Relaxed structures from a DFT study of COOH adsorbed on Rh(211)

They can include metastable forms and reference structures, such as a clean host or a free molecule. Learned potentials proposed many of the starting structures, and made any amorphous part.

A slab (CHO2Rh72), relaxed in rev-vdW-DF2 with the first 36 atoms held:
76
Lattice="10.4379 0 0 -2.0876 10.227 0 0 0 25" pbc="T T F"
Rh 9.394 0.852 6
Rh 7.307 2.557 6
Rh 5.219 4.261 6
Rh 3.131 5.966 6
Rh 1.044 7.67 6
Rh -1.044 9.375 6
Rh 3.479 0 6.778
Rh 1.392 1.704 6.778
Rh -0.696 3.409 6.778
Rh 7.654 5.114 6.778
Rh 5.567 6.818 6.778
Rh 3.479 8.523 6.778
Rh 5.915 0.852 7.556
Rh 3.827 2.557 7.556
Rh 1.74 4.261 7.556
Rh -0.348 5.966 7.556
Rh 8.002 7.67 7.556
Rh 5.915 9.375 7.556
Rh 0 0 8.334
Rh 8.35 1.704 8.334
Rh 6.263 3.409 8.334
Rh 4.175 5.114 8.334
Rh 2.088 6.818 8.334
Rh 0 8.523 8.334
Rh 2.436 0.852 9.112
Rh 0.348 2.557 9.112
Rh 8.698 4.261 9.112
Rh 6.611 5.966 9.112
Rh 4.523 7.67 9.112
Rh 2.436 9.375 9.112
Rh 6.959 0 9.89
Rh 4.871 1.704 9.89
Rh 2.783 3.409 9.89
Rh 0.696 5.114 9.89
Rh -1.392 6.818 9.89
Rh 6.959 8.523 9.89
Rh 9.38 0.839 10.663
Rh 7.293 2.546 10.662
Rh 5.213 4.252 10.66
Rh 3.124 5.953 10.659
Rh 1.033 7.658 10.654
Rh -1.051 9.367 10.655
Rh 1.373 1.681 11.394
Rh 9.718 3.388 11.395
Rh 7.628 5.092 11.41
Rh 5.556 6.791 11.407
Rh 3.469 8.497 11.394
Rh 1.373 10.206 11.392
Rh 5.917 0.847 12.178
Rh 3.826 2.555 12.177
Rh 1.74 4.256 12.175
Rh -0.36 5.966 12.174
Rh 8.002 7.668 12.176
Rh 5.931 9.361 12.199
Rh 8.35 1.701 13.043
Rh 4.163 5.108 13.035
Rh 2.082 6.817 13.036
Rh -0.005 8.527 13.037
Rh 8.34 10.214 13.047
Rh 6.257 3.409 13.052
Rh 2.422 0.84 13.693
Rh 0.342 2.543 13.692
Rh 8.697 4.237 13.691
Rh 4.488 7.676 13.681
Rh 2.417 9.369 13.69
Rh 6.594 5.951 13.812
Rh 4.832 1.663 14.413
Rh 2.747 3.357 14.418
Rh 0.67 5.063 14.408
Rh -1.359 6.768 14.408
Rh 4.815 10.205 14.416
Rh 6.919 8.489 14.464
C 6.411 6.184 15.758
H 5.929 4.395 16.049
O 6.616 7.324 16.255
O 6.08 5.201 16.594

A slab (CHO2Rh72), relaxed in rev-vdW-DF2 with the first 36 atoms held:
76
Lattice="10.4379 0 0 -2.0876 10.227 0 0 0 25" pbc="T T F"
Rh 9.394 0.852 6
Rh 7.307 2.557 6
Rh 5.219 4.261 6
Rh 3.131 5.966 6
Rh 1.044 7.67 6
Rh -1.044 9.375 6
Rh 3.479 0 6.778
Rh 1.392 1.704 6.778
Rh -0.696 3.409 6.778
Rh 7.654 5.114 6.778
Rh 5.567 6.818 6.778
Rh 3.479 8.523 6.778
Rh 5.915 0.852 7.556
Rh 3.827 2.557 7.556
Rh 1.74 4.261 7.556
Rh -0.348 5.966 7.556
Rh 8.002 7.67 7.556
Rh 5.915 9.375 7.556
Rh 0 0 8.334
Rh 8.35 1.704 8.334
Rh 6.263 3.409 8.334
Rh 4.175 5.114 8.334
Rh 2.088 6.818 8.334
Rh 0 8.523 8.334
Rh 2.436 0.852 9.112
Rh 0.348 2.557 9.112
Rh 8.698 4.261 9.112
Rh 6.611 5.966 9.112
Rh 4.523 7.67 9.112
Rh 2.436 9.375 9.112
Rh 6.959 0 9.89
Rh 4.871 1.704 9.89
Rh 2.783 3.409 9.89
Rh 0.696 5.114 9.89
Rh -1.392 6.818 9.89
Rh 6.959 8.523 9.89
Rh 9.383 0.84 10.658
Rh 7.295 2.545 10.661
Rh 5.208 4.247 10.656
Rh 3.121 5.953 10.657
Rh 1.032 7.655 10.656
Rh -1.055 9.355 10.657
Rh 1.375 1.678 11.398
Rh 9.725 3.389 11.394
Rh 7.635 5.097 11.398
Rh 5.546 6.795 11.4
Rh 3.462 8.501 11.401
Rh 1.377 10.202 11.4
Rh 5.919 0.85 12.18
Rh 3.833 2.55 12.179
Rh 1.739 4.26 12.178
Rh -0.356 5.969 12.18
Rh 7.984 7.684 12.216
Rh 5.916 9.374 12.177
Rh 0 0 13.028
Rh 8.349 1.701 13.04
Rh 6.265 3.408 13.045
Rh 4.175 5.107 13.04
Rh 2.089 6.816 13.04
Rh -0.002 8.523 13.039
Rh 2.432 0.845 13.697
Rh 0.346 2.55 13.695
Rh 8.695 4.244 13.693
Rh 6.607 5.954 13.695
Rh 4.509 7.646 13.696
Rh 2.418 9.363 13.7
Rh 4.844 1.656 14.416
Rh 2.752 3.362 14.415
Rh 0.663 5.069 14.416
Rh 9.027 6.761 14.417
Rh 6.948 8.488 14.463
Rh 4.841 10.174 14.472
C 5.549 9.864 16.28
O 6.522 9.084 16.444
H 6.421 0.807 17.11
O 7.161 0.227 17.385

A slab (CHO2Rh72), relaxed in rev-vdW-DF2 with the first 36 atoms held:
76
Lattice="10.4379 0 0 -2.0876 10.227 0 0 0 25" pbc="T T F"
Rh 9.394 0.852 6
Rh 7.307 2.557 6
Rh 5.219 4.261 6
Rh 3.131 5.966 6
Rh 1.044 7.67 6
Rh -1.044 9.375 6
Rh 3.479 0 6.778
Rh 1.392 1.704 6.778
Rh -0.696 3.409 6.778
Rh 7.654 5.114 6.778
Rh 5.567 6.818 6.778
Rh 3.479 8.523 6.778
Rh 5.915 0.852 7.556
Rh 3.827 2.557 7.556
Rh 1.74 4.261 7.556
Rh -0.348 5.966 7.556
Rh 8.002 7.67 7.556
Rh 5.915 9.375 7.556
Rh 0 0 8.334
Rh 8.35 1.704 8.334
Rh 6.263 3.409 8.334
Rh 4.175 5.114 8.334
Rh 2.088 6.818 8.334
Rh 0 8.523 8.334
Rh 2.436 0.852 9.112
Rh 0.348 2.557 9.112
Rh 8.698 4.261 9.112
Rh 6.611 5.966 9.112
Rh 4.523 7.67 9.112
Rh 2.436 9.375 9.112
Rh 6.959 0 9.89
Rh 4.871 1.704 9.89
Rh 2.783 3.409 9.89
Rh 0.696 5.114 9.89
Rh -1.392 6.818 9.89
Rh 6.959 8.523 9.89
Rh 3.115 5.95 10.646
Rh 9.381 0.841 10.656
Rh 7.293 2.545 10.665
Rh 5.213 4.242 10.651
Rh 1.028 7.658 10.652
Rh -1.059 9.36 10.656
Rh 1.375 1.682 11.394
Rh 9.724 3.381 11.401
Rh 7.627 5.075 11.413
Rh 5.55 6.792 11.388
Rh 3.457 8.499 11.388
Rh 1.372 10.203 11.402
Rh 5.911 0.849 12.176
Rh 3.827 2.56 12.171
Rh 1.745 4.253 12.188
Rh -0.352 5.962 12.174
Rh 8.002 7.671 12.174
Rh 5.914 9.375 12.171
Rh 10.424 0.016 13.041
Rh 8.333 1.713 13.043
Rh 4.173 5.143 12.976
Rh 2.079 6.801 13.03
Rh -0.009 8.529 13.032
Rh 6.228 3.443 13.213
Rh 2.404 0.832 13.693
Rh 0.376 2.562 13.703
Rh 8.71 4.25 13.698
Rh 6.613 6 13.694
Rh 4.514 7.671 13.686
Rh 2.422 9.309 13.691
Rh 4.815 1.579 14.401
Rh 0.653 5.085 14.419
Rh 9.024 6.784 14.414
Rh 6.926 8.497 14.413
Rh 4.836 10.169 14.407
Rh 2.79 3.412 14.462
C 5.517 3.346 15.263
O 4.448 3.951 15.651
H 7.283 2.902 15.778
O 6.5 3.331 16.194

A slab (CHO2Rh72), relaxed in rev-vdW-DF2 with the first 36 atoms held:
76
Lattice="10.4379 0 0 -2.0876 10.227 0 0 0 25" pbc="T T F"
Rh 9.394 0.852 6
Rh 7.307 2.557 6
Rh 5.219 4.261 6
Rh 3.131 5.966 6
Rh 1.044 7.67 6
Rh -1.044 9.375 6
Rh 3.479 0 6.778
Rh 1.392 1.704 6.778
Rh -0.696 3.409 6.778
Rh 7.654 5.114 6.778
Rh 5.567 6.818 6.778
Rh 3.479 8.523 6.778
Rh 5.915 0.852 7.556
Rh 3.827 2.557 7.556
Rh 1.74 4.261 7.556
Rh -0.348 5.966 7.556
Rh 8.002 7.67 7.556
Rh 5.915 9.375 7.556
Rh 0 0 8.334
Rh 8.35 1.704 8.334
Rh 6.263 3.409 8.334
Rh 4.175 5.114 8.334
Rh 2.088 6.818 8.334
Rh 0 8.523 8.334
Rh 2.436 0.852 9.112
Rh 0.348 2.557 9.112
Rh 8.698 4.261 9.112
Rh 6.611 5.966 9.112
Rh 4.523 7.67 9.112
Rh 2.436 9.375 9.112
Rh 6.959 0 9.89
Rh 4.871 1.704 9.89
Rh 2.783 3.409 9.89
Rh 0.696 5.114 9.89
Rh -1.392 6.818 9.89
Rh 6.959 8.523 9.89
Rh 1.028 7.655 10.646
Rh 9.379 0.838 10.656
Rh 7.293 2.545 10.656
Rh 5.205 4.249 10.665
Rh 3.126 5.946 10.651
Rh -1.06 9.362 10.652
Rh 1.372 1.68 11.402
Rh 9.725 3.386 11.394
Rh 7.636 5.086 11.401
Rh 5.539 6.78 11.413
Rh 3.462 8.496 11.388
Rh 1.369 10.203 11.389
Rh 5.914 0.853 12.17
Rh 3.823 2.554 12.176
Rh 1.74 4.265 12.171
Rh -0.342 5.957 12.188
Rh 7.998 7.667 12.174
Rh 5.915 9.376 12.174
Rh 10.429 0.006 13.032
Rh 8.337 1.72 13.041
Rh 6.245 3.417 13.043
Rh 2.085 6.848 12.976
Rh -0.009 8.505 13.03
Rh 4.14 5.147 13.212
Rh 2.422 0.787 13.691
Rh 0.316 2.536 13.693
Rh 8.726 4.266 13.703
Rh 6.622 5.954 13.698
Rh 4.526 7.705 13.694
Rh 2.426 9.375 13.686
Rh 4.836 1.646 14.407
Rh 2.727 3.284 14.401
Rh 9.003 6.79 14.419
Rh 6.936 8.489 14.414
Rh 4.839 10.201 14.412
Rh 0.702 5.116 14.462
C 3.425 5.048 15.265
O 2.359 5.658 15.651
H 5.189 4.599 15.783
O 4.409 5.035 16.196

A slab (CHO2Rh72), relaxed in rev-vdW-DF2 with the first 36 atoms held:
76
Lattice="10.4379 0 0 -2.0876 10.227 0 0 0 25" pbc="T T F"
Rh 9.394 0.852 6
Rh 7.307 2.557 6
Rh 5.219 4.261 6
Rh 3.131 5.966 6
Rh 1.044 7.67 6
Rh -1.044 9.375 6
Rh 3.479 0 6.778
Rh 1.392 1.704 6.778
Rh -0.696 3.409 6.778
Rh 7.654 5.114 6.778
Rh 5.567 6.818 6.778
Rh 3.479 8.523 6.778
Rh 5.915 0.852 7.556
Rh 3.827 2.557 7.556
Rh 1.74 4.261 7.556
Rh -0.348 5.966 7.556
Rh 8.002 7.67 7.556
Rh 5.915 9.375 7.556
Rh 0 0 8.334
Rh 8.35 1.704 8.334
Rh 6.263 3.409 8.334
Rh 4.175 5.114 8.334
Rh 2.088 6.818 8.334
Rh 0 8.523 8.334
Rh 2.436 0.852 9.112
Rh 0.348 2.557 9.112
Rh 8.698 4.261 9.112
Rh 6.611 5.966 9.112
Rh 4.523 7.67 9.112
Rh 2.436 9.375 9.112
Rh 6.959 0 9.89
Rh 4.871 1.704 9.89
Rh 2.783 3.409 9.89
Rh 0.696 5.114 9.89
Rh -1.392 6.818 9.89
Rh 6.959 8.523 9.89
Rh 9.383 0.838 10.655
Rh 7.294 2.543 10.655
Rh 5.207 4.247 10.654
Rh 3.12 5.953 10.657
Rh 1.034 7.656 10.657
Rh -1.056 9.36 10.654
Rh 1.373 1.679 11.393
Rh 9.722 3.384 11.394
Rh 7.633 5.09 11.394
Rh 5.547 6.794 11.394
Rh 3.462 8.501 11.401
Rh 1.372 10.203 11.394
Rh 5.916 0.856 12.181
Rh 3.827 2.552 12.18
Rh 1.734 4.259 12.176
Rh -0.349 5.96 12.176
Rh 7.998 7.669 12.18
Rh 5.919 9.376 12.181
Rh 8.342 1.694 13.032
Rh 6.261 3.409 13.038
Rh 4.172 5.106 13.035
Rh 2.086 6.816 13.045
Rh -0.006 8.518 13.035
Rh -2.087 10.226 13.038
Rh 2.426 0.84 13.693
Rh 0.337 2.546 13.692
Rh 8.69 4.247 13.692
Rh 6.601 5.954 13.693
Rh 4.517 7.647 13.697
Rh 2.415 9.365 13.698
Rh 4.825 1.674 14.417
Rh 2.742 3.366 14.411
Rh 0.658 5.067 14.417
Rh 9.013 6.768 14.411
Rh 6.938 8.471 14.417
Rh 4.838 10.184 14.463
H 8.633 1.99 15.574
C 7.493 0.627 16.245
O 8.339 1.636 16.456
O 4.873 10.217 17.128
